Relaxed structures: Fd-3m Ge(111) on Fm-3m ZrO2(111)

3 cells of Ge(111) on 4 of ZrO2(111), with [11-2] along [10-1]; the film is strained by +3.7% and +3.7% in the plane and −1.7% along its normal. The learned potential PET-MAD placed the film on the substrate, for up to three pairs of terminations. DFT then relaxed up to 6 Å on each side of the interface, with the rest of the substrate held and the rest of the film rigid, and the same atoms of each slab alone.

The interface (Ge42H3O56Zr28), relaxed in r2SCAN+rVV10:
129
Lattice="7.1852 0 0 -3.5926 6.2226 0 0 0 56" pbc="T T F"
O 0.003 2.074 6.547
O 3.596 2.074 6.547
O -1.793 5.186 6.547
O 1.799 5.186 6.547
Zr 1.795 3.103 7.341
Zr 5.387 3.103 7.341
Zr -0.002 6.214 7.341
Zr 3.591 6.214 7.341
O 1.798 1.035 8.081
O 5.391 1.035 8.081
O 0.002 4.146 8.081
O 3.595 4.146 8.081
O -1.796 3.109 9.489
O 1.797 3.109 9.489
O -3.592 6.221 9.489
O 0.001 6.221 9.489
Zr 1.792 1.035 10.234
Zr 5.385 1.035 10.234
Zr -0.005 4.146 10.234
Zr 3.588 4.146 10.234
O 0.001 2.072 10.963
O 3.593 2.072 10.963
O -1.796 5.184 10.963
O 1.797 5.184 10.963
O 1.796 1.037 12.433
O 5.389 1.037 12.433
O 0 4.148 12.433
O 3.593 4.148 12.433
Zr 0 2.074 13.166
Zr 3.593 2.074 13.166
Zr -1.796 5.186 13.166
Zr 1.796 5.186 13.166
O 0 0 13.9
O 3.593 0 13.9
O -1.796 3.111 13.9
O 1.796 3.111 13.9
O 0 2.074 15.366
O 3.593 2.074 15.366
O -1.796 5.186 15.366
O 1.796 5.186 15.366
Zr 0 0 16.1
Zr 3.593 0 16.1
Zr -1.796 3.111 16.1
Zr 1.796 3.111 16.1
O 1.796 1.037 16.833
O 5.389 1.037 16.833
O 0 4.148 16.833
O 3.593 4.148 16.833
O 0 0 18.3
O 3.593 0 18.3
O -1.796 3.111 18.3
O 1.796 3.111 18.3
Zr 1.796 1.037 19.033
Zr 5.389 1.037 19.033
Zr 0 4.148 19.033
Zr 3.593 4.148 19.033
O 0 2.074 19.767
O 3.593 2.074 19.767
O -1.796 5.186 19.767
O 1.796 5.186 19.767
O 1.897 1.006 21.227
O 0.008 4.234 21.191
O 5.286 0.991 21.256
O 3.577 4.12 21.327
Zr -0.009 2.088 21.918
Zr 3.583 2.053 21.918
Zr -1.814 5.171 22.003
Zr 1.808 5.164 22.008
O 0.033 0.132 22.638
O -1.676 3.102 22.678
O 1.647 3.074 22.708
O -0.021 6.104 22.905
O 3.588 2.26 23.974
O 2.106 5.045 24.212
O -2.064 5.024 24.31
O -0.052 2.179 24.378
Zr 5.258 3.039 24.863
Zr 1.826 3.081 24.871
Zr -0.02 0.199 24.989
Zr -0.026 6.199 24.952
O 1.931 1.04 25.454
O 5.204 0.982 25.544
O 0.131 4.35 25.941
O 3.558 3.376 26.168
Ge 0.039 0.488 27.746
Ge 0.058 4.631 27.941
Ge 3.606 2.783 27.991
Ge 2.397 0.582 28.514
Ge -1.143 2.534 28.578
Ge 2.42 4.799 28.744
Ge 2.459 0.575 31.009
Ge -1.163 2.658 31.052
Ge 2.4 4.737 31.164
Ge 4.815 0.601 31.843
Ge 1.23 2.633 31.823
Ge -2.353 4.739 31.814
Ge 4.822 0.582 34.286
Ge 1.229 2.656 34.286
Ge -2.363 4.73 34.286
Ge 0.031 0.582 35.043
Ge 3.624 2.656 35.043
Ge 0.031 4.731 35.043
Ge 0.032 0.582 37.496
Ge 3.624 2.656 37.496
Ge 0.032 4.73 37.496
Ge 2.426 0.582 38.253
Ge -1.166 2.656 38.253
Ge 2.426 4.731 38.253
Ge 2.427 0.582 40.706
Ge -1.166 2.656 40.706
Ge 2.427 4.73 40.706
Ge 4.821 0.582 41.464
Ge 1.229 2.656 41.464
Ge -2.364 4.731 41.464
Ge 4.827 0.584 43.917
Ge 1.235 2.658 43.917
Ge -2.358 4.732 43.917
Ge 0.037 0.584 44.682
Ge 3.63 2.658 44.682
Ge 0.037 4.732 44.682
Ge 0.036 0.584 47.133
Ge 3.629 2.658 47.133
Ge 0.036 4.732 47.133
Ge 2.431 0.585 47.852
Ge -1.161 2.659 47.852
Ge 2.432 4.733 47.852
H 2.433 0.585 49.396
H -1.159 2.659 49.396
H 2.433 4.733 49.396

The strained slab of Fd-3m Ge(111) alone (Ge42H3), relaxed in r2SCAN+rVV10:
45
Lattice="7.1852 0 0 -3.5926 6.2226 0 0 0 35.84" pbc="T T F"
Ge 0.033 0.609 6.899
Ge 3.626 2.684 7.766
Ge 0.034 4.758 7.767
Ge 2.303 0.611 8.104
Ge -1.099 2.575 8.104
Ge 2.493 4.869 8.105
Ge 2.439 0.611 10.607
Ge -1.162 2.69 10.606
Ge 2.432 4.757 10.607
Ge 4.825 0.613 11.375
Ge 1.239 2.691 11.374
Ge -2.353 4.757 11.375
Ge 4.834 0.614 13.842
Ge 1.241 2.688 13.842
Ge -2.352 4.762 13.842
Ge 0.043 0.614 14.6
Ge 3.635 2.688 14.6
Ge 0.043 4.762 14.6
Ge 0.043 0.614 17.052
Ge 3.636 2.688 17.052
Ge 0.043 4.762 17.052
Ge 2.438 0.614 17.81
Ge -1.155 2.688 17.81
Ge 2.438 4.762 17.81
Ge 2.438 0.614 20.262
Ge -1.154 2.688 20.262
Ge 2.438 4.762 20.262
Ge 4.833 0.614 21.02
Ge 1.24 2.688 21.02
Ge -2.352 4.762 21.02
Ge 4.839 0.615 23.473
Ge 1.246 2.689 23.473
Ge -2.346 4.764 23.473
Ge 0.049 0.615 24.238
Ge 3.642 2.689 24.238
Ge 0.049 4.764 24.238
Ge 0.048 0.616 26.69
Ge 3.64 2.69 26.69
Ge 0.048 4.764 26.69
Ge 2.443 0.616 27.408
Ge -1.15 2.69 27.408
Ge 2.443 4.764 27.408
H 2.445 0.616 28.953
H -1.148 2.69 28.953
H 2.445 4.764 28.953
